Relaxed surfaces of Zr2Nd2O7 (Fd-3m)

Miller indices refer to the conventional cell with roughly a = 10.7 Å. A slab's termination, or an adsorbate's site, needn't be the most stable one. Unless it was free, the lattice is the bulk crystal's, which may come from another functional.

A (331) slab (20 Nd, 70 O and 20 Zr atoms), relaxed in r2SCAN with the first 44 atoms held:
110
Lattice="7.5723 0 0 3.7862 16.5035 0 0 0 27.704" pbc="T T F"
O 1.893 6.959 11.545
Zr 3.786 6.08 11.752
Zr 7.572 6.08 11.752
Nd 5.679 14.332 11.752
Zr 9.465 14.332 11.752
O 5.679 5.201 11.959
O 3.478 13.1 12.359
O 7.88 13.1 12.359
O 1.893 2.595 12.574
O 5.679 2.172 12.674
Nd 3.786 0.869 12.981
Nd 7.572 0.869 12.981
O 4.094 7.747 12.988
O 7.264 7.747 12.988
Zr 5.679 9.12 12.981
Nd 9.465 9.12 12.981
O 4.094 10.494 12.973
O 7.264 10.494 12.973
O 5.679 16.069 13.288
O 9.465 15.645 13.388
O 3.478 5.141 13.602
O 7.88 5.141 13.602
O 5.679 13.04 14.002
Zr 1.893 3.909 14.209
Nd 5.679 3.909 14.209
Zr 3.786 12.16 14.209
Zr 7.572 12.16 14.209
O 9.465 11.281 14.416
O 3.478 2.676 14.816
O 7.88 2.676 14.816
O 5.679 8.676 15.03
O 1.893 8.252 15.13
O 4.094 0.071 15.43
O 7.264 0.071 15.43
Nd 3.786 6.949 15.437
Nd 7.572 6.949 15.437
O 3.478 13.827 15.445
O 7.88 13.827 15.445
Nd 5.679 15.201 15.437
Zr 9.465 15.201 15.437
O 5.679 5.646 15.745
O 1.893 5.222 15.844
O 4.094 11.221 16.059
O 7.264 11.221 16.059
O 1.893 6.463 7.8
O 8.011 14.977 8.003
O 10.92 14.977 8.003
O 3.632 12.331 8.072
O 7.727 12.331 8.072
Zr 9.465 13.384 8.14
Nd 5.679 13.619 8.067
O 5.679 4.117 8.373
Nd 3.622 5.076 8.401
Nd 7.736 5.076 8.401
O 1.893 3.513 8.494
O 3.978 9.388 8.794
O 7.38 9.388 8.794
O 5.679 0.872 9.076
O 5.679 15.821 9.217
Nd 1.893 8.23 9.263
Zr 7.674 16.422 9.326
Zr 11.256 16.422 9.326
Zr 5.679 8.481 9.361
O 4.227 6.89 9.821
O 7.131 6.89 9.821
O 5.679 12.747 10.101
O 9.465 13.033 10.084
Nd 3.778 11.272 10.306
Nd 7.58 11.272 10.306
Nd 5.679 2.983 10.442
O 3.513 1.636 10.495
O 7.845 1.636 10.495
Zr 1.893 2.924 10.505
O 3.438 4.359 10.591
O 7.921 4.359 10.591
O 9.465 10.04 10.806
O 5.679 9.691 10.893
O 7.848 15.523 11.081
O 11.083 15.523 11.081
O 5.679 2.667 16.48
Zr 3.789 1.712 16.778
Zr 7.569 1.712 16.778
Nd 9.465 10.039 16.791
Zr 5.679 10.108 16.809
O 1.893 0.838 16.956
O 4.035 8.745 17.331
O 7.324 8.745 17.331
O 9.465 14.677 17.447
O 5.679 14.424 17.541
O 3.779 6.093 17.683
O 7.579 6.093 17.683
Nd 5.679 4.588 17.757
O 3.393 3.469 17.862
O 7.966 3.469 17.862
Zr 1.893 4.848 17.874
Nd 3.795 13.011 17.887
Nd 7.564 13.011 17.887
O 9.465 11.827 18.131
O 5.679 11.486 18.272
O 4.246 0.696 18.442
O 7.113 0.696 18.442
Zr 3.645 7.612 18.936
Zr 7.714 7.612 18.936
O 9.465 8.754 18.968
Nd 5.679 16.042 19.011
Zr 9.465 15.747 19.072
O 1.893 6.251 19.432
O 5.679 7.477 19.537
O 3.645 14.776 19.587
O 7.714 14.776 19.587

A (211) slab (20 Nd, 70 O and 20 Zr atoms), relaxed in r2SCAN with the first 38 atoms held:
110
Lattice="7.5723 0 0 0 18.5483 0 0 0 26.4497" pbc="T T F"
O 1.893 2.067 11.394
O 1.893 6.704 11.394
O 4.094 8.25 11.954
O 7.264 8.25 11.954
O 4.094 12.887 11.954
O 7.264 12.887 11.954
Zr 0 6.183 12.132
Zr 3.786 6.183 12.132
Nd 0 15.457 12.132
Nd 3.786 15.457 12.132
O 0.308 4.116 12.31
O 3.478 4.116 12.31
O 0.308 18.027 12.31
O 3.478 18.027 12.31
O 5.679 5.661 12.869
O 5.679 10.298 12.869
Zr 1.893 3.091 13.225
Nd 5.679 3.091 13.225
O 1.893 10.047 13.225
Nd 1.893 12.366 13.225
Zr 5.679 12.366 13.225
O 1.893 14.684 13.225
O 5.679 0.521 13.58
O 5.679 14.433 13.58
O 0.308 2.067 14.14
O 3.478 2.067 14.14
O 0.308 6.704 14.14
O 3.478 6.704 14.14
Zr 0 0 14.318
Zr 3.786 0 14.318
Nd 0 9.274 14.318
Nd 3.786 9.274 14.318
O 4.094 11.844 14.496
O 7.264 11.844 14.496
O 4.094 16.481 14.496
O 7.264 16.481 14.496
O 1.893 4.116 15.055
O 1.893 18.027 15.055
O 5.101 7.232 7.719
O 0.159 15.602 7.653
O 3.051 16.543 7.746
O 3.655 11.557 7.829
Nd 3.938 9.423 7.892
Zr 3.901 18.177 7.908
O 5.615 3.79 8.558
O 5.521 17.687 8.645
O 2.144 8.406 8.734
O 1.599 13.097 8.694
Zr 5.594 5.738 8.83
Zr 1.647 15.151 8.794
O 1.839 3.934 8.925
Nd 5.814 15.195 8.887
Nd 1.879 6.224 9.154
O 5.767 12.813 9.292
O 3.309 0.674 9.468
Zr 3.61 12.444 9.608
O 3.616 14.512 9.674
O 0.201 0.651 9.86
Nd 0.036 2.919 9.969
O 7.23 5.916 9.983
O 4.188 10.117 10.019
Zr 0.086 12.441 9.972
Nd 3.665 3.083 10.06
O 4.032 5.636 10.057
O 0.111 14.589 10.075
O 7.228 10.342 10.153
O 1.866 16.504 10.553
O 1.965 11.676 10.81
Nd 1.85 9.409 10.926
Zr 1.795 18.476 10.924
Nd 5.795 18.493 11.017
O 5.613 2.297 11.078
O 5.67 16.226 11.053
Zr 5.731 9.42 11.166
Zr 5.731 15.311 15.284
O 5.613 3.886 15.372
Nd 5.795 6.239 15.433
O 5.67 8.505 15.396
Zr 1.795 6.255 15.525
Nd 1.85 15.322 15.524
O 1.965 13.055 15.639
O 1.866 8.227 15.896
O 7.228 14.389 16.297
O 4.032 0.547 16.393
Nd 3.665 3.099 16.39
O 0.111 10.142 16.375
O 4.188 14.614 16.43
O 7.23 0.267 16.466
Nd 0.036 3.264 16.481
Zr 0.086 12.29 16.477
O 0.201 5.531 16.589
O 3.616 10.219 16.775
Zr 3.61 12.287 16.841
O 3.309 5.509 16.981
O 5.767 11.918 17.157
Nd 1.879 18.507 17.295
O 1.839 2.249 17.525
Zr 5.594 0.445 17.619
Nd 5.814 9.537 17.563
Zr 1.647 9.58 17.655
O 2.144 16.325 17.716
O 5.521 7.044 17.804
O 1.599 11.634 17.755
O 5.615 2.393 17.892
Zr 3.901 6.554 18.542
O 3.655 13.174 18.621
Nd 3.938 15.308 18.557
O 3.051 8.188 18.704
O 5.101 17.499 18.731
O 0.159 9.129 18.797

A (110) slab (12 Nd, 42 O and 12 Zr atoms), relaxed in r2SCAN with the first 22 atoms held:
66
Lattice="7.5723 0 0 0 10.7089 0 0 0 25.2933" pbc="T T F"
O 0.308 4.016 11.546
O 3.478 4.016 11.546
O 4.094 6.693 11.546
O 7.264 6.693 11.546
Zr 1.893 2.677 11.854
Nd 5.679 2.677 11.854
Nd 1.893 8.032 11.854
Zr 5.679 8.032 11.854
O 0.308 1.339 12.162
O 3.478 1.339 12.162
O 4.094 9.37 12.162
O 7.264 9.37 12.162
Zr 0 0 13.747
Zr 3.786 0 13.747
O 5.679 0.903 13.747
O 1.893 3.58 13.747
O 5.679 4.016 13.747
Nd 0 5.354 13.747
Nd 3.786 5.354 13.747
O 1.893 6.693 13.747
O 5.679 7.128 13.747
O 1.893 9.806 13.747
O 0.132 1.492 7.818
O 3.654 1.492 7.818
O 3.918 9.217 7.818
O 7.44 9.217 7.818
Zr 1.893 2.507 8.163
Nd 5.679 2.792 8.175
Nd 1.893 7.917 8.175
Zr 5.679 8.202 8.163
O 0.477 4.015 8.448
O 3.309 4.015 8.448
O 4.263 6.694 8.448
O 7.096 6.694 8.448
Nd 0 0 9.632
Nd 3.786 0 9.632
Zr 0 5.354 9.843
Zr 3.786 5.354 9.843
O 5.679 1.397 9.933
O 5.679 4.367 9.944
O 1.893 6.341 9.944
O 1.893 9.312 9.933
O 1.893 1.665 9.959
O 5.679 9.044 9.959
O 0.317 1.34 15.356
O 3.469 1.34 15.356
O 4.104 9.369 15.356
O 7.255 9.369 15.356
Nd 5.679 2.49 15.533
Nd 1.893 8.219 15.533
Zr 1.893 2.598 15.785
Zr 5.679 8.111 15.785
O 0.16 3.962 16.116
O 3.626 3.962 16.116
O 3.946 6.747 16.116
O 7.412 6.747 16.116
Nd 0 0 17.359
Nd 3.786 0 17.359
O 5.679 1.329 17.472
O 1.893 1.651 17.537
Zr 0 5.354 17.462
Zr 3.786 5.354 17.462
O 5.679 9.058 17.537
O 1.893 9.38 17.472
O 5.679 5.206 18.156
O 1.893 5.503 18.156

A (111) slab (8 Nd, 28 O and 8 Zr atoms), relaxed in r2SCAN with the first 18 atoms held:
44
Lattice="7.5723 0 0 -3.7862 6.5578 0 0 0 26.3398" pbc="T T F"
O 1.893 0.737 11.354
O -0.308 4.55 11.354
O 4.094 4.55 11.354
Zr 0 0 11.876
Zr 3.786 0 11.876
Zr -1.893 3.279 11.876
Nd 1.893 3.279 11.876
O -0.308 2.008 12.397
O 4.094 2.008 12.397
O 1.893 5.82 12.397
O -1.893 3.634 13.943
O -3.478 6.38 13.943
O -0.308 6.38 13.943
O 1.893 3.279 14.194
Nd 0 2.186 14.967
Nd 3.786 2.186 14.967
Zr -1.893 5.465 14.967
Nd 1.893 5.465 14.967
O -0.172 2.087 7.947
O 3.958 2.087 7.947
O 1.893 5.663 7.947
O -1.893 5.465 8.24
Zr 5.679 1.093 8.593
Nd 1.893 1.105 8.793
Nd 0.01 4.366 8.793
Nd 3.776 4.366 8.793
O 1.893 3.279 9.718
O 4.197 0.237 9.967
O 7.161 0.237 9.967
O 5.679 2.804 9.967
O 1.893 0.805 16.085
O 5.679 1.093 16.081
O -0.25 4.516 16.085
O 4.036 4.516 16.085
O 0.364 2.396 18.019
O 3.422 2.396 18.019
O 1.893 5.045 18.019
Zr 1.893 1.005 18.054
Zr -0.076 4.416 18.054
Zr 3.862 4.416 18.054
Nd 5.679 1.093 18.302
O -1.893 3.678 18.721
O -3.441 6.358 18.721
O -0.346 6.358 18.721

A (111) slab (32 Nd, 112 O and 32 Zr atoms), relaxed in r2SCAN with the first 76 atoms held:
176
Lattice="15.1446 0 0 -7.5723 13.1156 0 0 0 27.8855" pbc="T T F"
Zr 0 0 11.876
Zr 3.786 0 11.876
Zr 7.572 0 11.876
Zr 11.358 0 11.876
Zr -1.893 3.279 11.876
Nd 1.893 3.279 11.876
Zr 5.679 3.279 11.876
Nd 9.465 3.279 11.876
Zr -3.786 6.558 11.876
Zr 0 6.558 11.876
Zr 3.786 6.558 11.876
Zr 7.572 6.558 11.876
Zr -5.679 9.837 11.876
Nd -1.893 9.837 11.876
Zr 1.893 9.837 11.876
Nd 5.679 9.837 11.876
O -0.308 2.008 12.397
O 4.094 2.008 12.397
O 7.264 2.008 12.397
O 11.666 2.008 12.397
O 1.893 5.82 12.397
O 9.465 5.82 12.397
O -4.094 8.566 12.397
O 0.308 8.566 12.397
O 3.478 8.566 12.397
O 7.88 8.566 12.397
O -1.893 12.378 12.397
O 5.679 12.378 12.397
O -1.893 3.634 13.943
O 5.679 3.634 13.943
O -3.478 6.38 13.943
O -0.308 6.38 13.943
O 4.094 6.38 13.943
O 7.264 6.38 13.943
O -5.679 10.192 13.943
O 1.893 10.192 13.943
O -7.264 12.938 13.943
O -4.094 12.938 13.943
O 0.308 12.938 13.943
O 3.478 12.938 13.943
O 1.893 3.279 14.194
O 9.465 3.279 14.194
O -1.893 9.837 14.194
O 5.679 9.837 14.194
Nd 0 2.186 14.967
Nd 3.786 2.186 14.967
Nd 7.572 2.186 14.967
Nd 11.358 2.186 14.967
Zr -1.893 5.465 14.967
Nd 1.893 5.465 14.967
Zr 5.679 5.465 14.967
Nd 9.465 5.465 14.967
Nd -3.786 8.744 14.967
Nd 0 8.744 14.967
Nd 3.786 8.744 14.967
Nd 7.572 8.744 14.967
Zr -5.679 12.023 14.967
Nd -1.893 12.023 14.967
Zr 1.893 12.023 14.967
Nd 5.679 12.023 14.967
O 5.679 1.093 15.74
O 13.252 1.093 15.74
O 1.893 7.651 15.74
O 9.465 7.651 15.74
O 1.893 0.737 15.991
O 9.465 0.737 15.991
O -0.308 4.55 15.991
O 4.094 4.55 15.991
O 7.264 4.55 15.991
O 11.666 4.55 15.991
O -1.893 7.295 15.991
O 5.679 7.295 15.991
O -4.094 11.107 15.991
O 0.308 11.107 15.991
O 3.478 11.107 15.991
O 7.88 11.107 15.991
O -0.199 2.097 7.883
O 3.96 2.086 7.854
O 7.399 2.086 7.854
O 11.557 2.097 7.883
O 1.871 5.681 7.883
O 9.487 5.681 7.883
O -3.963 8.617 7.883
O 0.177 8.617 7.883
O -1.893 12.223 7.854
O -1.893 5.465 8.14
O 5.679 5.48 8.09
O -5.693 12.015 8.09
O 1.906 12.015 8.09
Zr 5.679 1.093 8.568
Zr 13.252 1.398 8.706
Zr 1.629 7.498 8.706
Zr 9.73 7.498 8.706
Nd 2.005 1.111 8.766
Nd 9.354 1.111 8.766
Nd 3.826 4.266 8.766
Nd 7.532 4.266 8.766
Nd 0.011 4.366 8.761
Nd 11.348 4.366 8.761
Nd -1.893 7.663 8.761
Nd -3.715 11.017 8.766
Nd -0.072 11.017 8.766
Nd 5.679 7.441 9.105
Nd 3.605 11.034 9.105
Nd 7.754 11.034 9.105
O 5.679 9.837 9.26
O 1.903 3.273 9.638
O 9.455 3.273 9.638
O -1.893 9.849 9.638
O 11.84 0.051 9.783
O 14.663 0.051 9.783
O 4.141 0.205 9.84
O 7.218 0.205 9.84
O 5.679 2.869 9.84
O 13.252 2.964 9.839
O 0.273 6.715 9.839
O 11.085 6.715 9.839
O 3.501 6.949 9.783
O 7.858 6.949 9.783
O 2.089 9.394 9.783
O 9.269 9.394 9.783
O 1.863 0.682 11.316
O 9.496 0.682 11.316
O 4.127 4.604 11.316
O 7.232 4.604 11.316
O -4.157 11.109 11.316
O 0.371 11.109 11.316
O -0.316 4.554 11.366
O 11.675 4.554 11.366
O -1.893 7.286 11.366
O 5.679 7.329 11.426
O 3.508 11.091 11.426
O 7.851 11.091 11.426
O 3.682 2.246 17.332
O 7.676 2.246 17.332
O 0.118 2.261 17.347
O 11.24 2.261 17.347
O 1.887 5.325 17.347
O 9.471 5.325 17.347
O -3.662 8.809 17.347
O -0.124 8.809 17.347
O -1.893 11.902 17.332
O 4.141 8.949 17.747
O 7.217 8.949 17.747
O 5.679 11.613 17.747
Nd 5.679 1.093 17.995
Zr 1.933 1.236 18.006
Zr 9.425 1.236 18.006
Nd 13.252 1.189 18.03
Zr 0.1 4.314 17.994
Zr 3.683 4.265 18.006
Zr 7.676 4.265 18.006
Zr 11.258 4.314 17.994
Zr 5.679 7.483 17.974
Nd 1.81 7.603 18.03
Nd 9.548 7.603 18.03
Zr -1.893 7.767 17.994
Zr -3.642 10.893 18.006
Zr -0.144 10.893 18.006
Zr 3.641 11.014 17.974
Zr 7.718 11.014 17.974
O -1.893 3.686 18.53
O 5.679 3.706 18.524
O 4.133 6.27 18.548
O 7.226 6.27 18.548
O -3.434 6.354 18.53
O -0.352 6.354 18.53
O -5.603 10.281 18.548
O 1.817 10.281 18.548
O -4.156 12.902 18.524
O 0.37 12.902 18.524
O -7.149 12.96 18.548
O 3.363 12.96 18.548
O 1.912 3.268 18.891
O 9.446 3.268 18.891
O -1.893 9.859 18.891
